Relaxed structures from a DFT study of these cases:
- Rh (Fm-3m)
- pseudomorphic Rh on Ti(0001)

They can include metastable forms and reference structures, such as a clean host or a free molecule. Learned potentials proposed many of the starting structures, and made any amorphous part.

Whole layers (RhTi8, net moment 1.3 μB), relaxed in r2SCAN+rVV10 with the first 2 atoms held:
9
Lattice="2.928 0 0 1.464 2.5357 0 0 0 38.2" pbc="T T F"
Ti 0 0 2
Ti 2.928 1.691 4.313
Ti 1.464 2.533 6.682
Ti 2.928 1.688 8.981
Ti 1.464 2.534 11.312
Ti 2.928 1.69 13.596
Ti 1.464 2.532 15.965
Ti 2.928 1.686 18.274
Rh 1.464 2.531 20.109

Whole layers (RhTi8, net moment 1.3 μB), relaxed in r2SCAN+rVV10 with the first 2 atoms held:
9
Lattice="2.928 0 0 1.464 2.5357 0 0 0 38.2" pbc="T T F"
Ti 0 0 2
Ti 2.928 1.691 4.313
Ti 1.464 2.535 6.682
Ti 2.928 1.689 8.983
Ti 1.464 2.533 11.312
Ti 2.928 1.688 13.598
Ti 1.464 2.533 15.972
Ti 2.928 1.687 18.267
Rh 1.464 0.841 20.099

Whole layers (RhTi8, net moment 0.7 μB), relaxed in PBEsol with the first 2 atoms held:
9
Lattice="2.9011 0 0 1.4506 2.5124 0 0 0 37.8489" pbc="T T F"
Ti 0 0 1.982
Ti 2.901 1.675 4.273
Ti 1.451 2.509 6.593
Ti 2.901 1.668 8.886
Ti 1.451 2.502 11.185
Ti 2.901 1.663 13.459
Ti 1.451 2.498 15.808
Ti 2.901 1.66 18.075
Rh 1.451 0.822 19.928

Whole layers (RhTi8, net moment 0.6 μB), relaxed in rev-vdW-DF2 with the first 2 atoms held:
9
Lattice="2.9159 0 0 1.458 2.5253 0 0 0 38.0422" pbc="T T F"
Ti 0 0 1.992
Ti 2.916 1.683 4.295
Ti 1.458 2.524 6.629
Ti 2.916 1.68 8.935
Ti 1.458 2.521 11.247
Ti 2.916 1.678 13.533
Ti 1.458 2.518 15.899
Ti 2.916 1.676 18.172
Rh 1.458 0.834 20.043

Whole layers (RhTi8, net moment 1.1 μB), relaxed in RPBE with the first 2 atoms held:
9
Lattice="2.9669 0 0 1.4835 2.5694 0 0 0 38.7077" pbc="T T F"
Ti 0 0 2.027
Ti 2.967 1.713 4.37
Ti 2.967 0.002 6.752
Ti 2.967 1.718 9.093
Ti 2.967 0.006 11.453
Ti 2.967 1.721 13.775
Ti 2.967 0.009 16.184
Ti 2.967 1.722 18.512
Rh 1.483 0.866 20.38

Whole layers (Rh2Ti8, net moment 0.5 μB), relaxed in r2SCAN+rVV10 with the first 2 atoms held:
10
Lattice="2.928 0 0 1.464 2.5357 0 0 0 38.2" pbc="T T F"
Ti 0 0 2
Ti 2.928 1.691 4.313
Ti 1.464 2.534 6.681
Ti 2.928 1.687 8.983
Ti 1.464 2.531 11.305
Ti 2.928 1.684 13.599
Ti 1.464 2.528 15.947
Ti 2.928 1.682 18.233
Rh 1.464 0.836 20.162
Rh 2.928 1.681 22.223

Whole layers (Rh2Ti8, net moment 0.6 μB), relaxed in r2SCAN+rVV10 with the first 2 atoms held:
10
Lattice="2.928 0 0 1.464 2.5357 0 0 0 38.2" pbc="T T F"
Ti 0 0 2
Ti 2.928 1.691 4.313
Ti 1.464 2.533 6.682
Ti 2.928 1.686 8.983
Ti 1.464 2.53 11.307
Ti 2.928 1.683 13.597
Ti 1.464 2.525 15.952
Ti 2.928 1.678 18.229
Rh 1.464 2.517 20.177
Rh 2.928 1.671 22.238

Whole layers (Rh2Ti8, net moment 0.4 μB), relaxed in PBEsol with the first 2 atoms held:
10
Lattice="2.9011 0 0 1.4506 2.5124 0 0 0 37.8489" pbc="T T F"
Ti 0 0 1.982
Ti 2.901 1.675 4.273
Ti 0 0 6.595
Ti 2.901 1.675 8.887
Ti 0 0.001 11.183
Ti 2.901 1.676 13.465
Ti 2.901 0.001 15.782
Ti 2.902 1.677 18.037
Rh 1.451 0.839 19.99
Rh 2.902 1.676 22.047

Whole layers (Rh2Ti8, net moment 0.5 μB), relaxed in rev-vdW-DF2 with the first 2 atoms held:
10
Lattice="2.9159 0 0 1.458 2.5253 0 0 0 38.0422" pbc="T T F"
Ti 0 0 1.992
Ti 2.916 1.683 4.295
Ti 0 0 6.63
Ti 2.916 1.684 8.935
Ti 2.916 0.001 11.244
Ti 2.916 1.684 13.538
Ti 2.916 0.001 15.872
Ti 2.916 1.685 18.135
Rh 1.458 0.843 20.093
Rh 2.916 1.684 22.185

Whole layers (Rh2Ti8, net moment 0.3 μB), relaxed in RPBE with the first 2 atoms held:
10
Lattice="2.9669 0 0 1.4835 2.5694 0 0 0 38.7077" pbc="T T F"
Ti 0 0 2.027
Ti 2.967 1.713 4.37
Ti 0 0.001 6.751
Ti 2.967 1.714 9.093
Ti 2.967 0.001 11.447
Ti 2.967 1.714 13.78
Ti 2.967 0.002 16.16
Ti 2.967 1.715 18.476
Rh 1.483 0.858 20.44
Rh 2.967 1.714 22.55

Whole layers (Rh3Ti8, net moment 1.8 μB), relaxed in r2SCAN+rVV10 with the first 2 atoms held:
11
Lattice="2.928 0 0 1.464 2.5357 0 0 0 38.2" pbc="T T F"
Ti 0 0 2
Ti 2.928 1.691 4.313
Ti 2.928 0.002 6.682
Ti 2.928 1.695 8.986
Ti 2.928 0.008 11.311
Ti 2.928 1.702 13.604
Ti 2.928 0.016 15.963
Ti 2.928 1.711 18.245
Rh 1.464 0.869 20.117
Rh 2.928 1.716 22.322
Rh 2.928 0.026 24.328

Whole layers (Rh3Ti8, net moment 1.8 μB), relaxed in r2SCAN+rVV10 with the first 2 atoms held:
11
Lattice="2.928 0 0 1.464 2.5357 0 0 0 38.2" pbc="T T F"
Ti 0 0 2
Ti 2.928 1.691 4.313
Ti 2.928 0.004 6.681
Ti 2.928 1.697 8.985
Ti 2.928 0.009 11.308
Ti 2.928 1.703 13.601
Ti 2.928 0.016 15.964
Ti 2.928 1.71 18.238
Rh 1.464 0.871 20.14
Rh 2.928 1.717 22.302
Rh 1.464 0.873 24.295

Whole layers (Rh3Ti8, net moment 1.1 μB), relaxed in PBEsol with the first 2 atoms held:
11
Lattice="2.9011 0 0 1.4506 2.5124 0 0 0 37.8489" pbc="T T F"
Ti 0 0 1.982
Ti 2.901 1.675 4.273
Ti 2.901 0.002 6.595
Ti 2.901 1.678 8.888
Ti 2.901 0.004 11.187
Ti 2.901 1.679 13.465
Ti 2.901 0.005 15.804
Ti 2.901 1.681 18.055
Rh 1.451 0.848 19.979
Rh 2.901 1.685 22.09
Rh 1.451 0.848 24.073

Whole layers (Rh3Ti8, net moment 1.1 μB), relaxed in rev-vdW-DF2 with the first 2 atoms held:
11
Lattice="2.9159 0 0 1.458 2.5253 0 0 0 38.0422" pbc="T T F"
Ti 0 0 1.992
Ti 2.916 1.683 4.295
Ti 2.916 0.001 6.63
Ti 2.916 1.686 8.936
Ti 2.916 0.004 11.246
Ti 2.916 1.688 13.536
Ti 2.916 0.006 15.89
Ti 2.916 1.691 18.15
Rh 1.458 0.855 20.087
Rh 2.916 1.697 22.227
Rh 1.458 0.855 24.235

Whole layers (Rh3Ti8, net moment 0.4 μB), relaxed in RPBE with the first 2 atoms held:
11
Lattice="2.9669 0 0 1.4835 2.5694 0 0 0 38.7077" pbc="T T F"
Ti 0 0 2.027
Ti 2.967 1.713 4.37
Ti 2.967 0.002 6.751
Ti 2.967 1.716 9.093
Ti 2.967 0.005 11.45
Ti 2.967 1.719 13.778
Ti 2.967 0.007 16.174
Ti 2.967 1.721 18.482
Rh 1.483 0.869 20.428
Rh 2.967 1.725 22.599
Rh 1.483 0.869 24.607

Whole layers (RhTi8, net moment 0.1 μB), relaxed in r2SCAN+rVV10 with the first 2 atoms held:
9
Lattice="2.928 0 0 1.464 2.5357 0 0 0 38.2" pbc="T T F"
Ti 0 0 2
Ti 2.928 1.691 4.313
Ti 2.928 0.001 6.677
Ti 2.928 1.692 8.991
Ti 2.928 0.002 11.281
Ti 2.928 1.693 13.648
Ti 2.928 0.003 15.9
Rh 2.928 1.694 17.972
Ti 2.928 0.004 19.914

Whole layers (RhTi8, net moment 0.2 μB), relaxed in r2SCAN+rVV10 with the first 2 atoms held:
9
Lattice="2.928 0 0 1.464 2.5357 0 0 0 38.2" pbc="T T F"
Ti 0 0 2
Ti 2.928 1.691 4.313
Ti 1.464 2.535 6.679
Ti 2.928 1.69 8.994
Ti 1.464 2.535 11.284
Ti 2.928 1.689 13.66
Ti 1.464 2.534 15.909
Rh 2.928 1.689 17.984
Ti 1.464 0.843 19.974

Whole layers (RhTi8, net moment 1.9 μB), relaxed in PBEsol with the first 2 atoms held:
9
Lattice="2.9011 0 0 1.4506 2.5124 0 0 0 37.8489" pbc="T T F"
Ti 0 0 1.982
Ti 2.901 1.675 4.273
Ti 0 0 6.595
Ti 2.901 1.675 8.892
Ti 2.901 0.001 11.171
Ti 2.901 1.676 13.505
Ti 2.901 0.001 15.746
Rh 2.901 1.676 17.824
Ti 2.901 0.001 19.779

Whole layers (RhTi8, net moment 0.6 μB), relaxed in rev-vdW-DF2 with the first 2 atoms held:
9
Lattice="2.9159 0 0 1.458 2.5253 0 0 0 38.0422" pbc="T T F"
Ti 0 0 1.992
Ti 2.916 1.683 4.295
Ti 0 0 6.631
Ti 2.916 1.684 8.94
Ti 0 0.001 11.232
Ti 2.916 1.684 13.578
Ti 2.916 0.001 15.829
Rh 2.916 1.685 17.918
Ti 2.916 0.001 19.896

Whole layers (RhTi8, net moment 0.2 μB), relaxed in RPBE with the first 2 atoms held:
9
Lattice="2.9669 0 0 1.4835 2.5694 0 0 0 38.7077" pbc="T T F"
Ti 0 0 2.027
Ti 2.967 1.713 4.37
Ti 1.483 2.567 6.75
Ti 2.967 1.709 9.101
Ti 1.483 2.564 11.43
Ti 2.967 1.706 13.828
Ti 1.483 2.562 16.115
Rh 2.967 1.705 18.234
Ti 1.483 2.561 20.205
